Relaxed crystal structures

Gd3PSe3 (Pm-3m), relaxed in r2SCAN:
{"group": "Pm-3m", "cell": {"a": 5.763}, "sites": [["Gd", "3d", 0.5, 0, 0], ["P", "1a", 0, 0, 0], ["Se", "3c", 0, 0.5, 0.5]]}

Gd3O3N (R3m), relaxed in r2SCAN:
{"group": "R3m", "cell": {"a": 3.658, "c": 26.63}, "sites": [["Gd", "3a", 0, 0, 0], ["Gd", "3a", 0, 0, 0.2214], ["Gd", "3a", 0, 0, 0.7732], ["O", "3a", 0, 0, 0.133], ["O", "3a", 0, 0, 0.8655], ["N", "3a", 0, 0, 0.3765], ["O", "3a", 0, 0, 0.6135]]}

Gd3O3N (P-31m), relaxed in r2SCAN:
{"group": "P-31m", "cell": {"a": 6.524, "c": 6.005}, "sites": [["Gd", "6k", 0.3634, 0, 0.2503], ["O", "6k", 0.3196, 0, 0.6491], ["N", "2c", "1/3", "2/3", 0]]}

Gd3NiSb3 (Imm2), relaxed in r2SCAN:
{"group": "Imm2", "cell": {"a": 4.456, "b": 13.386, "c": 6.338}, "sites": [["Gd", "2a", 0, 0, 0], ["Gd", "4d", 0, 0.3285, 0.0437], ["Sb", "2a", 0, 0, 0.5054], ["Sb", "4d", 0, 0.3373, 0.5425], ["Ni", "2b", 0, 0.5, 0.7861]]}

Gd3PtP3 (P63/mmc), relaxed in r2SCAN:
{"group": "P6_3/mmc", "cell": {"a": 4.097, "c": 21.119}, "sites": [["Gd", "2a", 0, 0, 0], ["Gd", "4f", "2/3", "1/3", 0.1553], ["P", "4f", "1/3", "2/3", 0.0781], ["P", "2b", 0, 0, 0.25], ["Pt", "2c", "1/3", "2/3", 0.25]]}

Gd3O3N (I4132), relaxed in r2SCAN:
{"group": "I4_132", "cell": {"a": 9.78}, "sites": [["Gd", "24g", 0.125, 0.1319, 0.3819], ["O", "24h", 0.125, 0.3549, 0.8951], ["N", "8a", 0.125, 0.125, 0.125]]}

Gd3PS3 (Pm-3m), relaxed in r2SCAN:
{"group": "Pm-3m", "cell": {"a": 5.61}, "sites": [["Gd", "3d", 0.5, 0, 0], ["P", "1a", 0, 0, 0], ["S", "3c", 0, 0.5, 0.5]]}

Gd3AsO3 (C2/m), relaxed in r2SCAN:
{"group": "C2/m", "cell": {"a": 13.096, "b": 3.797, "c": 11.713, "beta": 118.63}, "sites": [["Gd", "4i", 0.1149, 0, 0.4453], ["Gd", "4i", 0.127, 0, 0.8896], ["Gd", "4i", 0.3363, 0, 0.7885], ["As", "4i", 0.3789, 0, 0.3179], ["O", "4i", 0.0657, 0, 0.2028], ["O", "4i", 0.3109, 0, 0.588], ["O", "4i", 0.3374, 0, 0.9879]]}
